Relaxed structures from a DFT study of a vacancy of O next to a vacancy of O in Ga2O3 (C2/m)

They can include metastable forms and reference structures, such as a clean host or a free molecule. Learned potentials proposed many of the starting structures, and made any amorphous part.

A periodic cell (Ga68O100, charge +2), relaxed in HSE06:
168
Lattice="-3.3664 -4.563 -11.2802 -1.3865 -12.168 5.6401 -10.8923 6.084 -5.6401" pbc="T T T"
Ga -13.551 1.517 -15.259
O -13.131 -4.562 -13.467
O -13.097 -1.52 -13.483
O -13.086 1.515 -13.483
Ga -10.199 -3.06 -12.897
Ga -10.199 0.001 -12.936
O -9.23 -1.529 -12.629
O -9.243 -4.6 -12.46
Ga -13.486 -3.02 -12.351
Ga -13.509 -6.084 -12.324
Ga -13.433 -0.002 -12.321
O -5.38 -4.567 -11.659
O -11.546 -6.03 -11.6
O -11.566 -3.099 -11.61
O -11.536 -0.032 -11.633
O -7.445 -6.085 -11.009
O -13.599 -7.574 -10.901
O -13.724 -4.568 -10.922
O -7.452 -3.07 -10.919
O -13.59 -1.552 -10.912
Ga -5.571 -6.089 -10.255
Ga -11.959 -4.551 -10.259
Ga -11.674 -10.619 -10.236
Ga -11.692 -7.575 -10.235
Ga -5.578 -3.059 -10.237
Ga -11.673 -1.547 -10.235
Ga -11.703 1.491 -10.223
Ga -9.011 -5.712 -10.085
O -9.743 -7.406 -9.873
O -3.66 -6.079 -9.904
O -9.757 -1.674 -9.876
O -9.797 1.444 -9.897
Ga -8.791 -8.989 -9.609
Ga -8.771 -3.245 -9.572
Ga -8.818 -0.101 -9.616
O -12.019 -12.135 -9.074
O -12 -9.08 -9.082
O -5.964 -7.583 -9.082
O -12.007 -6.032 -9.077
O -5.956 -4.59 -9.078
O -11.99 -3.09 -9.071
O -5.934 -1.553 -9.061
O -12.024 -0.043 -9.07
O -12.008 3.026 -9.076
O -8.358 -12.186 -7.855
O -8.388 -9.089 -7.809
O -8.364 -3.064 -7.776
O -8.344 0.004 -7.843
Ga -5.48 -13.697 -7.302
Ga -5.49 -10.64 -7.304
Ga -11.579 -9.123 -7.303
Ga -5.469 -7.595 -7.321
Ga -11.583 -6.074 -7.294
Ga -5.441 -4.567 -7.318
Ga -11.571 -3.045 -7.285
Ga -5.454 -1.537 -7.293
Ga -11.592 -0.004 -7.287
Ga -11.576 3.042 -7.291
O -10.558 -7.582 -7.051
O -10.524 -4.578 -7.09
O -4.507 -12.166 -7.019
O -10.597 -10.643 -6.997
O -4.502 -9.116 -7.014
O -4.463 -6.09 -7.008
O -4.459 -3.055 -7.006
O -10.595 -1.525 -6.987
O -10.598 1.515 -6.997
O -10.574 4.56 -7.013
Ga -8.705 -13.712 -6.676
Ga -8.69 -10.701 -6.702
Ga -2.531 -3.046 -6.695
Ga -8.681 -1.469 -6.682
Ga -8.689 1.526 -6.664
Ga -8.769 -7.785 -6.463
Ga -8.749 -4.381 -6.444
O -6.871 -7.54 -6.072
O -6.845 -4.613 -6.06
O -6.813 -13.704 -6.004
O -6.828 -10.634 -5.995
O -12.914 -9.125 -6.009
O -12.918 -6.079 -6.016
O -6.801 -1.534 -5.986
O -6.797 1.519 -5.978
O -8.893 -6.079 -5.385
O -8.862 -12.198 -5.276
O -2.689 -4.573 -5.275
O -2.691 -1.525 -5.289
O -8.852 0.014 -5.26
O -8.834 3.05 -5.251
O -8.871 -9.185 -5.192
O -8.859 -2.984 -5.177
Ga -6.994 -12.207 -4.58
Ga -13.088 -7.62 -4.595
Ga -6.921 -6.086 -4.629
Ga -6.955 0.031 -4.587
Ga -6.952 3.058 -4.567
Ga -6.974 -9.173 -4.534
Ga -6.932 -2.999 -4.549
O -5.051 -15.224 -4.265
O -5.088 -12.198 -4.271
O -5.08 -9.106 -4.282
O -11.153 -7.632 -4.3
O -5.03 -6.086 -4.294
O -11.157 -4.56 -4.317
O -5.037 -3.043 -4.287
O -11.208 -1.501 -4.254
O -5.047 0.013 -4.252
O -11.201 1.535 -4.252
Ga -4.07 -13.7 -3.98
Ga -4.167 -10.657 -3.96
Ga -4.047 -7.608 -3.984
Ga -10.209 -6.094 -3.974
Ga -4.043 -4.564 -3.99
Ga -4.049 -1.51 -4.016
Ga -10.211 0.016 -3.972
Ga -10.198 3.049 -3.98
Ga -10.252 -9.19 -3.914
Ga -10.251 -3.017 -3.915
O -7.314 -7.594 -3.47
O -7.29 -4.567 -3.471
O -7.293 -10.683 -3.409
O -7.295 -1.486 -3.423
O -7.267 1.523 -3.395
O -3.586 -13.691 -2.213
O -3.613 -10.653 -2.219
O -9.726 -9.131 -2.174
O -3.593 -7.613 -2.212
O -9.722 -6.071 -2.213
O -3.601 -4.567 -2.215
O -9.726 -3.023 -2.172
O -3.592 -1.525 -2.249
O -3.623 1.517 -2.219
Ga -6.846 -7.609 -1.68
Ga -6.838 -4.572 -1.681
Ga -6.869 -1.525 -1.667
Ga -6.84 -10.664 -1.63
O -5.852 -12.186 -1.354
O -5.857 -9.13 -1.395
O -5.854 -6.09 -1.397
O -11.973 -4.548 -1.382
O -5.872 -3.037 -1.38
Ga -3.933 -12.175 -1.052
Ga -3.939 -9.128 -1.052
Ga -3.942 -6.086 -1.051
Ga -3.929 -3.042 -1.075
Ga -3.872 -0.008 -1.094
Ga -10.054 -7.594 -1.029
Ga -10.068 -4.557 -1.024
O -2.033 -9.144 -0.377
O -8.172 -7.582 -0.364
O -2.054 -6.08 -0.362
O -8.165 -4.524 -0.361
O -2.035 -3.039 -0.369
O -4.095 -10.65 0.353
O -4.1 -7.604 0.351
O -10.217 -6.06 0.368
O -4.108 -4.532 0.352
Ga -2.208 -10.648 1.038
Ga -2.227 -7.592 1.05
Ga -2.224 -4.552 1.039
O -6.425 -9.089 1.358
O -6.395 -5.99 1.379
Ga -5.449 -10.619 1.64
Ga -5.45 -7.549 1.646
O -2.5 -12.174 2.195
O -2.535 -9.133 2.193
O -2.582 -6.069 2.203
Ga -2.047 -12.169 3.976

A periodic cell (Ga68O100), relaxed in HSE06:
168
Lattice="-3.3664 -4.563 -11.2802 -1.3865 -12.168 5.6401 -10.8923 6.084 -5.6401" pbc="T T T"
Ga -13.567 1.523 -15.265
O -13.089 -4.569 -13.488
O -13.099 -1.522 -13.481
O -13.096 1.526 -13.494
Ga -10.195 -2.989 -12.942
Ga -10.192 0.114 -12.933
O -9.236 -4.535 -12.658
O -9.232 -1.449 -12.653
Ga -13.473 -6.077 -12.35
Ga -13.413 -3.05 -12.317
Ga -13.411 0.008 -12.323
O -11.561 -6.133 -11.644
O -5.422 -4.563 -11.648
O -11.534 -3.056 -11.639
O -11.536 0.01 -11.64
O -13.696 -7.605 -10.932
O -7.46 -6.093 -10.923
O -13.584 -4.593 -10.911
O -7.477 -3.054 -10.92
O -13.58 -1.535 -10.905
Ga -11.9 -7.604 -10.281
Ga -11.682 -10.604 -10.223
Ga -5.589 -6.084 -10.233
Ga -11.677 -4.605 -10.22
Ga -5.602 -3.051 -10.237
Ga -11.692 -1.551 -10.219
Ga -11.692 1.517 -10.241
O -3.66 -6.082 -9.912
O -9.769 -4.709 -9.921
O -9.781 -1.595 -9.907
O -9.777 1.491 -9.903
Ga -8.885 -8.864 -9.657
Ga -8.887 -6.356 -9.656
Ga -8.82 -3.158 -9.627
Ga -8.817 -0.055 -9.619
O -12.018 -12.113 -9.074
O -11.972 -9.065 -9.086
O -5.894 -7.608 -9.062
O -11.976 -6.144 -9.084
O -5.917 -4.569 -9.066
O -12.014 -3.094 -9.07
O -5.913 -1.521 -9.08
O -12.016 -0.023 -9.075
O -12.023 3.03 -9.069
O -8.385 -12.117 -7.85
O -8.423 -9.068 -7.837
O -8.427 -6.147 -7.835
O -8.381 -3.098 -7.846
O -8.362 -0.034 -7.842
Ga -5.464 -10.645 -7.3
Ga -11.512 -8.856 -7.264
Ga -5.369 -7.609 -7.309
Ga -11.514 -6.348 -7.264
Ga -5.445 -4.567 -7.296
Ga -11.582 -3.151 -7.287
Ga -5.452 -1.527 -7.301
Ga -11.577 -0.049 -7.294
Ga -11.572 3.017 -7.293
O -4.486 -12.171 -7.016
O -10.63 -10.503 -7
O -4.433 -9.149 -7.002
O -4.431 -6.073 -7.005
O -10.63 -4.703 -6.995
O -4.46 -3.045 -7.008
O -10.612 -1.592 -7.004
O -10.594 1.487 -7.002
O -10.594 4.554 -7.018
Ga -8.707 -13.661 -6.702
Ga -8.722 -10.607 -6.701
Ga -8.717 -4.607 -6.698
Ga -2.532 -3.043 -6.688
Ga -8.698 -1.559 -6.696
Ga -8.682 1.503 -6.69
Ga -8.499 -7.607 -6.64
O -6.819 -13.677 -6.015
O -6.815 -10.618 -6.01
O -12.939 -9.119 -5.998
O -6.703 -7.606 -5.989
O -12.946 -6.094 -5.998
O -6.803 -4.591 -6.006
O -6.806 -1.54 -6.011
O -6.8 1.525 -6.009
O -8.865 -12.155 -5.282
O -8.838 -9.079 -5.276
O -8.833 -6.131 -5.273
O -2.698 -4.565 -5.273
O -8.855 -3.067 -5.277
O -2.729 -1.523 -5.278
O -8.846 -0.005 -5.272
O -8.841 3.059 -5.269
Ga -6.986 -12.162 -4.603
Ga -6.926 -9.135 -4.571
Ga -13.115 -7.617 -4.606
Ga -6.921 -6.068 -4.569
Ga -6.962 -3.039 -4.605
Ga -6.964 0.016 -4.59
Ga -6.948 3.078 -4.585
O -11.164 -7.622 -4.355
O -5.076 -15.223 -4.276
O -5.074 -12.146 -4.278
O -5.021 -9.125 -4.264
O -5.018 -6.074 -4.263
O -11.178 -4.576 -4.264
O -5.052 -3.035 -4.263
O -11.183 -1.521 -4.264
O -5.052 0.032 -4.279
O -11.182 1.525 -4.262
Ga -4.138 -13.686 -3.971
Ga -4.043 -10.651 -3.981
Ga -10.195 -9.145 -3.981
Ga -4.035 -7.599 -3.971
Ga -10.198 -6.101 -3.989
Ga -4.039 -4.545 -3.979
Ga -10.203 -3.047 -3.985
Ga -4.074 -1.498 -3.988
Ga -10.197 0.003 -3.983
Ga -10.194 3.046 -3.979
O -7.31 -10.642 -3.433
O -7.27 -7.601 -3.437
O -7.291 -4.552 -3.427
O -7.287 -1.517 -3.436
O -7.284 1.554 -3.438
O -3.613 -13.688 -2.219
O -3.6 -10.649 -2.207
O -9.745 -9.131 -2.205
O -3.597 -7.598 -2.194
O -9.742 -6.096 -2.213
O -3.601 -4.548 -2.203
O -9.762 -3.048 -2.204
O -3.623 -1.511 -2.212
O -3.63 1.543 -2.206
Ga -6.835 -10.652 -1.658
Ga -6.829 -7.602 -1.656
Ga -6.834 -4.548 -1.651
Ga -6.838 -1.504 -1.659
O -5.85 -12.173 -1.378
O -5.85 -9.128 -1.376
O -5.854 -6.073 -1.377
O -12.014 -4.574 -1.378
O -5.869 -3.027 -1.286
Ga -10.112 -4.581 -1.072
Ga -3.926 -12.167 -1.045
Ga -3.933 -9.125 -1.043
Ga -10.07 -7.61 -1.035
Ga -3.935 -6.067 -1.031
Ga -3.918 -3.032 -1.035
Ga -3.954 0.003 -1.039
O -2.043 -9.143 -0.362
O -8.177 -7.581 -0.364
O -2.032 -6.093 -0.362
O -8.199 -4.518 -0.367
O -2.025 -3.042 -0.362
O -4.108 -10.639 0.361
O -4.097 -7.589 0.362
O -10.23 -6.058 0.366
O -4.087 -4.555 0.358
Ga -2.205 -10.666 1.03
Ga -2.207 -7.608 1.043
Ga -2.215 -4.565 1.045
O -6.421 -9.057 1.364
O -6.403 -5.946 1.355
Ga -5.451 -7.498 1.646
Ga -5.456 -10.599 1.653
O -2.539 -12.184 2.203
O -2.543 -9.135 2.194
O -2.54 -6.084 2.206
Ga -2.101 -12.188 3.979
Ga -2.105 -9.133 3.971

A periodic cell (Ga68O100, charge +2), relaxed in DD-r2SCAN (26.5% exact exchange):
168
Lattice="-3.3153 -4.5262 -11.2031 -1.3831 -12.0698 5.6015 -10.7797 6.0349 -5.6015" pbc="T T T"
Ga -13.391 1.505 -15.156
O -12.972 -4.525 -13.378
O -12.94 -1.508 -13.393
O -12.929 1.504 -13.393
Ga -10.084 0.001 -12.851
Ga -10.084 -3.035 -12.814
O -9.118 -1.517 -12.548
O -9.13 -4.562 -12.389
Ga -13.331 -2.996 -12.267
Ga -13.354 -6.034 -12.241
Ga -13.28 -0.002 -12.238
O -5.308 -4.529 -11.576
O -11.403 -0.032 -11.551
O -11.41 -5.978 -11.518
O -11.431 -3.076 -11.53
O -7.36 -6.037 -10.934
O -13.575 -4.53 -10.854
O -13.452 -7.512 -10.832
O -7.367 -3.045 -10.849
O -13.443 -1.539 -10.843
Ga -11.548 -10.534 -10.168
Ga -11.565 -7.515 -10.166
Ga -5.505 -6.04 -10.185
Ga -11.824 -4.513 -10.19
Ga -5.509 -3.033 -10.169
Ga -11.546 -1.532 -10.166
Ga -11.576 1.481 -10.156
Ga -8.909 -5.669 -10.014
O -9.634 -7.348 -9.807
O -3.611 -6.03 -9.835
O -9.649 -1.661 -9.809
O -9.688 1.432 -9.829
Ga -8.713 -0.102 -9.552
Ga -8.686 -8.919 -9.545
Ga -8.67 -3.222 -9.509
O -11.897 -12.037 -9.014
O -11.879 -9.008 -9.021
O -5.9 -7.522 -9.019
O -11.886 -5.983 -9.017
O -5.889 -4.552 -9.014
O -11.869 -3.064 -9.01
O -5.869 -1.539 -9.001
O -11.901 -0.041 -9.009
O -11.885 3.004 -9.015
O -8.257 -12.087 -7.803
O -8.287 -9.017 -7.758
O -8.244 0.005 -7.792
O -8.266 -3.037 -7.727
Ga -5.42 -13.586 -7.254
Ga -5.427 -10.555 -7.256
Ga -11.462 -9.049 -7.256
Ga -5.404 -7.535 -7.271
Ga -5.376 -4.528 -7.268
Ga -11.467 -6.025 -7.247
Ga -11.454 -3.018 -7.237
Ga -5.393 -1.522 -7.246
Ga -11.474 -0.001 -7.239
Ga -11.459 3.019 -7.242
O -4.447 -12.068 -6.976
O -10.483 -10.556 -6.954
O -4.441 -9.044 -6.97
O -10.446 -7.52 -7.008
O -4.403 -6.04 -6.963
O -10.414 -4.54 -7.041
O -4.399 -3.028 -6.962
O -10.483 1.505 -6.953
O -10.459 4.524 -6.969
O -10.481 -1.511 -6.943
Ga -8.594 -10.614 -6.656
Ga -8.608 -13.6 -6.632
Ga -2.492 -3.02 -6.649
Ga -8.585 -1.456 -6.638
Ga -8.593 1.516 -6.621
Ga -8.673 -7.72 -6.426
Ga -8.654 -4.346 -6.408
O -6.735 -13.594 -5.96
O -6.748 -10.549 -5.952
O -12.778 -9.051 -5.964
O -6.791 -7.481 -6.029
O -12.783 -6.03 -5.971
O -6.767 -4.574 -6.019
O -6.723 -1.52 -5.945
O -6.719 1.509 -5.937
O -8.799 -6.029 -5.354
O -2.657 -1.512 -5.257
O -8.771 -12.098 -5.245
O -8.78 -9.111 -5.165
O -2.656 -4.535 -5.244
O -8.768 -2.958 -5.15
O -8.761 0.016 -5.23
O -8.744 3.027 -5.222
Ga -6.92 -12.107 -4.551
Ga -12.956 -7.557 -4.565
Ga -6.851 -6.037 -4.599
Ga -6.882 0.031 -4.56
Ga -6.901 -9.098 -4.509
Ga -6.861 -2.975 -4.524
Ga -6.879 3.034 -4.54
O -5.025 -9.029 -4.253
O -11.04 -7.569 -4.27
O -4.977 -6.036 -4.265
O -11.044 -4.523 -4.284
O -4.984 -3.019 -4.257
O -4.997 -15.101 -4.235
O -5.033 -12.099 -4.241
O -11.095 -1.487 -4.223
O -4.993 0.013 -4.223
O -11.09 1.523 -4.221
Ga -4.018 -13.589 -3.954
Ga -3.995 -7.545 -3.958
Ga -3.992 -4.527 -3.965
Ga -3.999 -1.498 -3.989
Ga -10.09 3.025 -3.954
Ga -4.114 -10.569 -3.936
Ga -10.141 -9.116 -3.89
Ga -10.096 -6.045 -3.949
Ga -10.139 -2.991 -3.89
Ga -10.101 0.017 -3.947
O -7.224 -4.529 -3.45
O -7.224 -10.595 -3.388
O -7.248 -7.532 -3.448
O -7.228 -1.474 -3.405
O -7.201 1.511 -3.375
O -3.538 -13.579 -2.2
O -3.565 -10.565 -2.207
O -9.62 -9.055 -2.163
O -3.545 -7.551 -2.199
O -9.616 -6.021 -2.2
O -3.554 -4.53 -2.202
O -9.618 -2.998 -2.16
O -3.546 -1.513 -2.234
O -3.575 1.506 -2.207
Ga -6.783 -7.547 -1.672
Ga -6.775 -4.535 -1.673
Ga -6.807 -1.512 -1.662
Ga -6.776 -10.576 -1.622
O -5.79 -12.086 -1.35
O -5.796 -9.055 -1.391
O -5.793 -6.041 -1.394
O -11.854 -4.51 -1.376
O -5.811 -3.011 -1.377
Ga -3.889 -3.018 -1.069
Ga -3.834 -0.007 -1.089
Ga -3.891 -12.075 -1.046
Ga -3.898 -9.053 -1.046
Ga -9.955 -7.532 -1.023
Ga -3.9 -6.036 -1.045
Ga -9.967 -4.519 -1.019
O -2.01 -9.068 -0.371
O -8.09 -7.52 -0.36
O -2.03 -6.029 -0.357
O -8.083 -4.486 -0.357
O -2.014 -3.013 -0.363
O -4.058 -10.564 0.345
O -4.064 -7.542 0.343
O -4.072 -4.496 0.343
O -10.123 -6.01 0.36
Ga -2.188 -10.562 1.03
Ga -2.208 -7.531 1.04
Ga -2.205 -4.515 1.03
O -6.368 -9.016 1.349
O -6.339 -5.942 1.37
Ga -5.394 -10.533 1.627
Ga -5.395 -7.488 1.634
O -2.487 -12.075 2.181
O -2.522 -9.059 2.177
O -2.568 -6.02 2.187
Ga -2.039 -12.069 3.948

A periodic cell (Ga68O100), relaxed in DD-r2SCAN (26.5% exact exchange):
168
Lattice="-3.3153 -4.5262 -11.2031 -1.3831 -12.0698 5.6015 -10.7797 6.0349 -5.6015" pbc="T T T"
Ga -13.409 1.511 -15.159
O -12.934 -4.532 -13.395
O -12.945 -1.51 -13.389
O -12.942 1.513 -13.402
Ga -10.082 -2.964 -12.853
Ga -10.079 0.114 -12.844
O -9.125 -4.498 -12.574
O -9.122 -1.437 -12.569
Ga -13.321 -6.028 -12.262
Ga -13.263 -3.025 -12.232
Ga -13.262 0.007 -12.237
O -11.427 -6.084 -11.559
O -5.35 -4.525 -11.564
O -11.403 -3.033 -11.554
O -11.404 0.009 -11.556
O -13.547 -7.543 -10.859
O -7.377 -6.041 -10.849
O -13.439 -4.556 -10.839
O -7.39 -3.026 -10.849
O -13.436 -1.522 -10.834
Ga -11.558 -10.519 -10.15
Ga -11.764 -7.542 -10.206
Ga -5.522 -6.034 -10.161
Ga -5.533 -3.025 -10.168
Ga -11.565 1.506 -10.171
Ga -11.552 -4.566 -10.148
Ga -11.565 -1.536 -10.149
O -3.612 -6.033 -9.841
O -9.662 -4.67 -9.849
O -9.673 -1.58 -9.836
O -9.67 1.481 -9.831
Ga -8.784 -8.791 -9.591
Ga -8.786 -6.304 -9.59
Ga -8.716 -3.131 -9.561
Ga -8.713 -0.053 -9.552
O -11.897 -12.018 -9.011
O -11.854 -8.993 -9.019
O -5.831 -7.545 -8.998
O -11.858 -6.091 -9.017
O -5.853 -4.53 -9.003
O -11.893 -3.066 -9.007
O -5.85 -1.507 -9.016
O -11.896 -0.021 -9.012
O -11.903 3.007 -9.006
O -8.284 -12.021 -7.797
O -8.32 -8.996 -7.787
O -8.324 -6.094 -7.785
O -8.28 -3.07 -7.793
O -8.262 -0.031 -7.788
Ga -5.312 -7.547 -7.258
Ga -5.392 -1.513 -7.251
Ga -5.404 -10.559 -7.249
Ga -11.391 -8.783 -7.213
Ga -11.393 -6.296 -7.212
Ga -5.385 -4.528 -7.246
Ga -11.465 -3.125 -7.237
Ga -11.461 -0.047 -7.243
Ga -11.457 2.995 -7.242
O -4.428 -12.072 -6.969
O -10.515 -10.418 -6.954
O -4.377 -9.075 -6.956
O -4.375 -6.023 -6.958
O -4.403 -3.02 -6.963
O -10.499 -1.578 -6.958
O -10.481 1.477 -6.955
O -10.481 4.519 -6.97
O -10.515 -4.664 -6.95
Ga -8.612 -13.551 -6.654
Ga -8.625 -10.522 -6.656
Ga -8.62 -4.568 -6.653
Ga -8.414 -7.545 -6.597
Ga -2.493 -3.018 -6.642
Ga -8.603 -1.543 -6.649
Ga -8.588 1.493 -6.642
O -6.742 -13.566 -5.969
O -6.739 -10.532 -5.965
O -12.801 -9.046 -5.954
O -12.807 -6.043 -5.955
O -6.726 -4.553 -5.963
O -6.728 -1.525 -5.967
O -6.723 1.514 -5.963
O -6.63 -7.544 -5.945
O -8.775 -12.055 -5.249
O -8.75 -9.003 -5.245
O -8.745 -6.082 -5.243
O -2.665 -4.527 -5.24
O -8.765 -3.042 -5.245
O -2.694 -1.511 -5.245
O -8.757 -0.005 -5.239
O -8.751 3.034 -5.236
Ga -6.914 -12.063 -4.572
Ga -12.983 -7.554 -4.572
Ga -6.891 -3.014 -4.574
Ga -6.891 0.015 -4.56
Ga -6.876 3.052 -4.553
Ga -6.857 -9.059 -4.541
Ga -6.852 -6.019 -4.54
O -11.055 -7.559 -4.311
O -5.023 -15.099 -4.244
O -5.021 -12.047 -4.246
O -4.97 -9.05 -4.233
O -4.967 -6.024 -4.231
O -11.067 -4.538 -4.231
O -4.999 -3.01 -4.232
O -11.072 -1.508 -4.231
O -4.998 0.032 -4.247
O -11.073 1.513 -4.23
Ga -3.994 -10.563 -3.953
Ga -10.086 -9.07 -3.952
Ga -10.089 -6.05 -3.958
Ga -3.989 -4.507 -3.951
Ga -10.095 -3.021 -3.956
Ga -4.023 -1.486 -3.96
Ga -10.09 0.003 -3.954
Ga -10.088 3.022 -3.951
Ga -4.086 -13.575 -3.944
Ga -3.986 -7.537 -3.943
O -7.244 -10.555 -3.409
O -7.206 -7.539 -3.412
O -7.227 -4.516 -3.405
O -7.222 -1.505 -3.412
O -7.217 1.54 -3.414
O -3.567 -13.577 -2.204
O -3.555 -10.561 -2.192
O -9.64 -9.056 -2.188
O -3.551 -7.535 -2.18
O -9.636 -6.045 -2.195
O -3.555 -4.512 -2.187
O -9.657 -3.022 -2.188
O -3.576 -1.498 -2.196
O -3.584 1.529 -2.191
Ga -6.773 -10.565 -1.647
Ga -6.768 -7.54 -1.644
Ga -6.773 -4.511 -1.642
Ga -6.777 -1.491 -1.649
O -5.79 -12.074 -1.371
O -5.79 -9.053 -1.369
O -5.795 -6.023 -1.37
O -11.895 -4.537 -1.37
O -5.808 -3.002 -1.29
Ga -10.011 -4.542 -1.061
Ga -3.883 -12.068 -1.038
Ga -3.893 -9.05 -1.035
Ga -9.972 -7.547 -1.026
Ga -3.895 -6.018 -1.022
Ga -3.879 -3.007 -1.028
Ga -3.914 0.003 -1.031
O -2.021 -9.067 -0.355
O -8.097 -7.519 -0.356
O -2.012 -6.042 -0.354
O -8.117 -4.479 -0.358
O -2.006 -3.016 -0.355
O -4.071 -10.554 0.355
O -4.062 -7.529 0.356
O -10.136 -6.008 0.362
O -4.055 -4.518 0.354
Ga -2.187 -10.578 1.023
Ga -2.19 -7.546 1.036
Ga -2.199 -4.528 1.039
O -6.348 -5.898 1.349
O -6.364 -8.984 1.358
Ga -5.401 -10.514 1.642
Ga -5.397 -7.437 1.636
O -2.527 -12.084 2.188
O -2.531 -9.061 2.181
O -2.528 -6.035 2.193
Ga -2.096 -9.059 3.944
Ga -2.093 -12.089 3.952

A periodic cell (Ga68O100, charge +2), relaxed in r2SCAN:
168
Lattice="-3.3555 -4.5596 -11.2827 -1.3864 -12.1589 5.6413 -10.8701 6.0794 -5.6413" pbc="T T T"
Ga -13.515 1.516 -15.261
O -13.081 -4.559 -13.473
O -13.048 -1.519 -13.488
O -13.037 1.514 -13.488
Ga -10.178 -3.058 -12.908
Ga -10.179 0.001 -12.945
O -9.204 -1.529 -12.64
O -9.218 -4.596 -12.471
Ga -13.451 -3.019 -12.355
Ga -13.473 -6.079 -12.33
Ga -13.399 -0.002 -12.326
O -5.363 -4.562 -11.655
O -11.516 -6.027 -11.6
O -11.533 -3.096 -11.61
O -11.505 -0.031 -11.631
O -7.432 -6.08 -11.012
O -13.571 -7.57 -10.912
O -13.692 -4.563 -10.933
O -7.438 -3.067 -10.929
O -13.561 -1.548 -10.922
Ga -5.561 -6.084 -10.255
Ga -11.925 -4.547 -10.26
Ga -11.649 -10.612 -10.239
Ga -11.667 -7.571 -10.237
Ga -5.565 -3.055 -10.24
Ga -11.647 -1.544 -10.238
Ga -11.677 1.492 -10.227
Ga -8.998 -5.699 -10.086
O -9.723 -7.398 -9.872
O -3.653 -6.074 -9.902
O -9.737 -1.673 -9.876
O -9.775 1.443 -9.896
Ga -8.766 -8.98 -9.612
Ga -8.751 -3.248 -9.577
Ga -8.792 -0.103 -9.617
O -12.01 -12.126 -9.079
O -11.992 -9.075 -9.085
O -5.967 -7.577 -9.083
O -12.002 -6.03 -9.079
O -5.957 -4.586 -9.079
O -11.982 -3.084 -9.074
O -5.935 -1.55 -9.066
O -12.014 -0.041 -9.074
O -11.998 3.026 -9.079
O -8.321 -12.175 -7.858
O -8.352 -9.082 -7.815
O -8.33 -3.062 -7.784
O -8.308 0.004 -7.847
Ga -5.471 -13.686 -7.308
Ga -5.479 -10.632 -7.311
Ga -11.56 -9.117 -7.309
Ga -5.455 -7.591 -7.326
Ga -11.565 -6.07 -7.298
Ga -5.427 -4.562 -7.323
Ga -11.552 -3.04 -7.29
Ga -5.444 -1.534 -7.301
Ga -11.572 -0.001 -7.293
Ga -11.557 3.041 -7.296
O -10.537 -7.576 -7.06
O -10.502 -4.575 -7.102
O -4.49 -12.157 -7.027
O -10.573 -10.635 -7.006
O -4.485 -9.11 -7.022
O -4.447 -6.085 -7.015
O -4.443 -3.05 -7.014
O -10.571 -1.522 -6.996
O -10.573 1.516 -7.005
O -10.549 4.557 -7.021
Ga -8.683 -13.7 -6.681
Ga -8.67 -10.69 -6.704
Ga -2.52 -3.043 -6.698
Ga -8.661 -1.469 -6.686
Ga -8.668 1.526 -6.669
Ga -8.749 -7.773 -6.476
Ga -8.729 -4.382 -6.457
O -6.849 -7.538 -6.067
O -6.824 -4.607 -6.057
O -6.794 -13.694 -6
O -6.807 -10.628 -5.993
O -12.884 -9.118 -6.004
O -12.89 -6.074 -6.011
O -6.782 -1.531 -5.985
O -6.778 1.52 -5.977
O -8.874 -6.074 -5.393
O -8.846 -12.187 -5.285
O -2.684 -4.568 -5.284
O -2.686 -1.523 -5.297
O -8.836 0.015 -5.27
O -8.819 3.049 -5.261
O -8.855 -9.179 -5.206
O -8.843 -2.979 -5.191
Ga -6.979 -12.195 -4.583
Ga -13.062 -7.612 -4.595
Ga -6.909 -6.082 -4.629
Ga -6.92 -2.999 -4.555
Ga -6.941 0.029 -4.591
Ga -6.937 3.056 -4.572
Ga -6.959 -9.163 -4.542
O -5.042 -15.212 -4.263
O -5.076 -12.188 -4.27
O -5.068 -9.097 -4.282
O -11.131 -7.625 -4.299
O -5.021 -6.081 -4.292
O -11.135 -4.556 -4.317
O -5.028 -3.041 -4.285
O -11.186 -1.499 -4.253
O -5.038 0.013 -4.246
O -11.181 1.535 -4.249
Ga -4.055 -13.689 -3.98
Ga -4.149 -10.647 -3.961
Ga -4.03 -7.6 -3.984
Ga -10.181 -6.089 -3.973
Ga -4.028 -4.56 -3.99
Ga -4.035 -1.51 -4.015
Ga -10.184 0.017 -3.973
Ga -10.173 3.048 -3.979
Ga -10.224 -9.182 -3.916
Ga -10.223 -3.014 -3.917
O -7.317 -7.587 -3.472
O -7.294 -4.564 -3.474
O -7.293 -10.672 -3.414
O -7.297 -1.486 -3.429
O -7.269 1.522 -3.4
O -3.559 -13.679 -2.215
O -3.587 -10.643 -2.222
O -9.687 -9.122 -2.178
O -3.565 -7.607 -2.214
O -9.684 -6.065 -2.215
O -3.574 -4.563 -2.217
O -9.685 -3.02 -2.176
O -3.566 -1.525 -2.25
O -3.596 1.517 -2.222
Ga -6.837 -7.603 -1.686
Ga -6.83 -4.569 -1.686
Ga -6.86 -1.524 -1.675
Ga -6.831 -10.654 -1.637
O -5.837 -12.175 -1.361
O -5.843 -9.122 -1.403
O -5.839 -6.086 -1.405
O -11.947 -4.543 -1.39
O -5.857 -3.035 -1.388
Ga -3.923 -12.164 -1.055
Ga -3.93 -9.12 -1.055
Ga -3.932 -6.081 -1.053
Ga -3.921 -3.04 -1.077
Ga -3.863 -0.007 -1.098
Ga -10.033 -7.589 -1.031
Ga -10.046 -4.552 -1.026
O -2.025 -9.135 -0.371
O -8.152 -7.577 -0.36
O -2.046 -6.074 -0.357
O -8.145 -4.521 -0.357
O -2.029 -3.035 -0.363
O -4.09 -10.642 0.345
O -4.095 -7.598 0.343
O -4.104 -4.529 0.343
O -10.201 -6.056 0.361
Ga -2.204 -10.64 1.039
Ga -2.223 -7.586 1.049
Ga -2.221 -4.548 1.039
O -6.414 -9.081 1.362
O -6.385 -5.984 1.382
Ga -5.434 -10.61 1.641
Ga -5.434 -7.542 1.648
O -2.513 -12.164 2.197
O -2.547 -9.125 2.192
O -2.594 -6.064 2.201
Ga -2.049 -12.158 3.975
